Relaxed structures: Fm-3m SrTe(100) on P63mc ZnO(10-10)

3 cells of SrTe(100) on 4 of ZnO(10-10), with [001] along [1-210]; the film is strained by +3.8% and −3.2% in the plane and +0.2% along its normal. The learned potential PET-MAD placed the film on the substrate, for up to three pairs of terminations. DFT then relaxed up to 6 Å on each side of the interface, with the rest of the substrate held and the rest of the film rigid, and the same atoms of each slab alone.

The interface (64 O, 18 Sr, 18 Te and 64 Zn atoms), relaxed in r2SCAN+rVV10:
164
Lattice="-6.4641 0 0 -3.232 -10.4037 0 0 0 53.76" pbc="T T F"
O -8.083 -7.187 7.057
O -4.851 -7.187 7.057
O -4.851 -1.985 7.057
O -1.619 -1.985 7.057
Zn -8.087 -5.376 7.381
Zn -4.855 -5.376 7.381
Zn -4.855 -0.174 7.381
Zn -1.623 -0.174 7.381
Zn -6.467 -7.796 7.859
Zn -3.235 -7.796 7.859
Zn -6.467 -2.594 7.859
Zn -3.235 -2.594 7.859
O -6.471 -9.76 7.986
O -3.239 -9.76 7.986
O -6.471 -4.558 7.986
O -3.239 -4.558 7.986
O -6.465 -7.169 9.816
O -3.233 -7.169 9.816
O -6.465 -1.967 9.816
O -3.233 -1.967 9.816
Zn -6.465 -5.21 9.888
Zn -3.233 -5.21 9.888
Zn -6.465 -0.008 9.888
Zn -3.233 -0.008 9.888
Zn -8.081 -7.779 10.733
Zn -4.849 -7.779 10.733
Zn -4.849 -2.577 10.733
Zn -1.617 -2.577 10.733
O -8.081 -9.759 10.765
O -4.849 -9.759 10.765
O -4.849 -4.558 10.765
O -1.617 -4.558 10.765
Zn -8.08 -10.402 12.619
Zn -4.848 -10.402 12.619
O -8.08 -7.175 12.619
O -4.848 -7.175 12.619
Zn -4.848 -5.2 12.619
Zn -1.616 -5.2 12.619
O -4.848 -1.974 12.619
O -1.616 -1.974 12.619
O -6.464 -9.776 13.552
O -3.232 -9.776 13.552
Zn -6.464 -7.801 13.552
Zn -3.232 -7.801 13.552
O -6.464 -4.574 13.552
O -3.232 -4.574 13.552
Zn -6.464 -2.599 13.552
Zn -3.232 -2.599 13.552
Zn -6.464 -10.402 15.418
Zn -3.232 -10.402 15.418
O -6.464 -7.175 15.418
O -3.232 -7.175 15.418
Zn -6.464 -5.2 15.418
Zn -3.232 -5.2 15.418
O -6.464 -1.974 15.418
O -3.232 -1.974 15.418
O -8.08 -9.776 16.351
O -4.848 -9.776 16.351
Zn -8.08 -7.801 16.351
Zn -4.848 -7.801 16.351
O -4.848 -4.574 16.351
O -1.616 -4.574 16.351
Zn -4.848 -2.599 16.351
Zn -1.616 -2.599 16.351
Zn -8.08 -10.402 18.217
Zn -4.848 -10.402 18.217
O -8.08 -7.175 18.217
O -4.848 -7.175 18.217
Zn -4.848 -5.2 18.217
Zn -1.616 -5.2 18.217
O -4.848 -1.974 18.217
O -1.616 -1.974 18.217
O -6.464 -9.776 19.15
O -3.232 -9.776 19.15
Zn -6.464 -7.801 19.15
Zn -3.232 -7.801 19.15
O -6.464 -4.574 19.15
O -3.232 -4.574 19.15
Zn -6.464 -2.599 19.15
Zn -3.232 -2.599 19.15
Zn -6.464 -10.402 21.016
Zn -3.232 -10.402 21.016
O -6.464 -7.175 21.016
O -3.232 -7.175 21.016
Zn -6.464 -5.2 21.016
Zn -3.232 -5.2 21.016
O -6.464 -1.974 21.016
O -3.232 -1.974 21.016
O -8.08 -9.776 21.949
O -4.848 -9.776 21.949
Zn -8.08 -7.801 21.949
Zn -4.848 -7.801 21.949
O -4.848 -4.574 21.949
O -1.616 -4.574 21.949
Zn -4.848 -2.599 21.949
Zn -1.616 -2.599 21.949
Zn -4.847 -10.382 23.779
O -8.078 -7.183 23.823
O -4.847 -7.158 23.825
Zn -8.079 -5.224 23.829
Zn -4.846 -5.196 23.826
O -4.846 -1.973 23.845
O -1.615 -1.954 23.763
Zn -8.078 -10.362 23.86
Zn -6.517 -2.645 24.648
O -6.421 -9.741 24.687
O -3.272 -9.74 24.684
Zn -3.176 -2.644 24.652
Zn -6.458 -7.779 24.775
Zn -3.234 -7.779 24.774
O -6.466 -4.599 24.785
O -3.227 -4.599 24.786
O -6.644 -1.962 26.524
O -3.05 -1.962 26.53
Zn -6.294 -10.367 26.575
Zn -3.399 -10.367 26.57
O -6.505 -7.175 26.678
O -3.186 -7.176 26.676
Zn -6.418 -5.174 26.714
Zn -3.273 -5.176 26.716
Zn -4.848 -2.395 26.802
O -8.079 -10.039 27.058
Zn -8.078 -8.171 27.454
O -4.846 -4.206 27.492
O -4.845 -9.637 27.635
Zn -4.845 -7.674 27.583
O -1.613 -4.749 27.645
Zn -1.612 -2.801 27.568
Sr -4.827 -3.139 29.849
Sr -8.062 -5.861 29.882
Te -4.83 -6.395 30.022
Sr -4.829 -9.699 30.062
Te -8.061 -9.166 30.056
Te -1.595 -2.516 30.177
Te -4.828 -2.671 33.248
Sr -8.06 -9.504 33.327
Te -8.06 -6.031 33.342
Te -4.828 -9.599 33.415
Sr -4.828 -6.16 33.374
Sr -1.596 -2.628 33.448
Te -8.059 -9.563 36.691
Sr -4.827 -9.563 36.691
Sr -8.059 -6.095 36.691
Te -4.827 -6.095 36.691
Sr -4.827 -2.627 36.691
Te -1.595 -2.627 36.691
Sr -8.059 -9.563 40.037
Te -4.827 -9.563 40.037
Te -8.059 -6.095 40.037
Sr -4.827 -6.095 40.037
Te -4.827 -2.627 40.037
Sr -1.595 -2.627 40.037
Te -8.055 -9.56 43.341
Te -4.822 -6.092 43.341
Te -1.59 -2.624 43.341
Sr -4.823 -9.557 43.386
Sr -8.055 -6.089 43.386
Sr -4.823 -2.621 43.386
Sr -8.056 -9.559 46.595
Sr -4.824 -6.091 46.595
Sr -1.592 -2.623 46.595
Te -4.824 -9.558 46.727
Te -8.056 -6.09 46.727
Te -4.824 -2.622 46.727

The strained slab of Fm-3m SrTe(100) alone (18 Sr and 18 Te atoms), relaxed in r2SCAN+rVV10:
36
Lattice="-6.4641 0 0 -3.232 -10.4037 0 0 0 30.24" pbc="T T F"
Te -8.049 -9.544 6.758
Te -4.817 -6.076 6.758
Te -1.585 -2.608 6.758
Sr -4.817 -9.547 6.89
Sr -8.049 -6.079 6.89
Sr -4.817 -2.611 6.89
Sr -8.05 -9.548 10.098
Te -4.818 -9.546 10.143
Te -8.05 -6.078 10.143
Sr -4.817 -6.08 10.098
Te -4.818 -2.61 10.143
Sr -1.585 -2.612 10.098
Te -8.051 -9.55 13.446
Sr -4.819 -9.55 13.446
Sr -8.051 -6.082 13.446
Te -4.819 -6.082 13.446
Sr -4.819 -2.614 13.446
Te -1.587 -2.614 13.446
Sr -8.051 -9.55 16.792
Te -4.819 -9.55 16.792
Te -8.051 -6.082 16.792
Sr -4.819 -6.082 16.792
Te -4.819 -2.614 16.792
Sr -1.587 -2.614 16.792
Te -8.047 -9.547 20.096
Sr -4.815 -9.543 20.141
Sr -8.047 -6.076 20.141
Te -4.815 -6.079 20.096
Sr -4.815 -2.608 20.141
Te -1.583 -2.611 20.096
Sr -8.048 -9.546 23.35
Sr -4.816 -6.078 23.35
Sr -1.584 -2.61 23.35
Te -4.816 -9.544 23.482
Te -8.048 -6.077 23.482
Te -4.816 -2.609 23.482
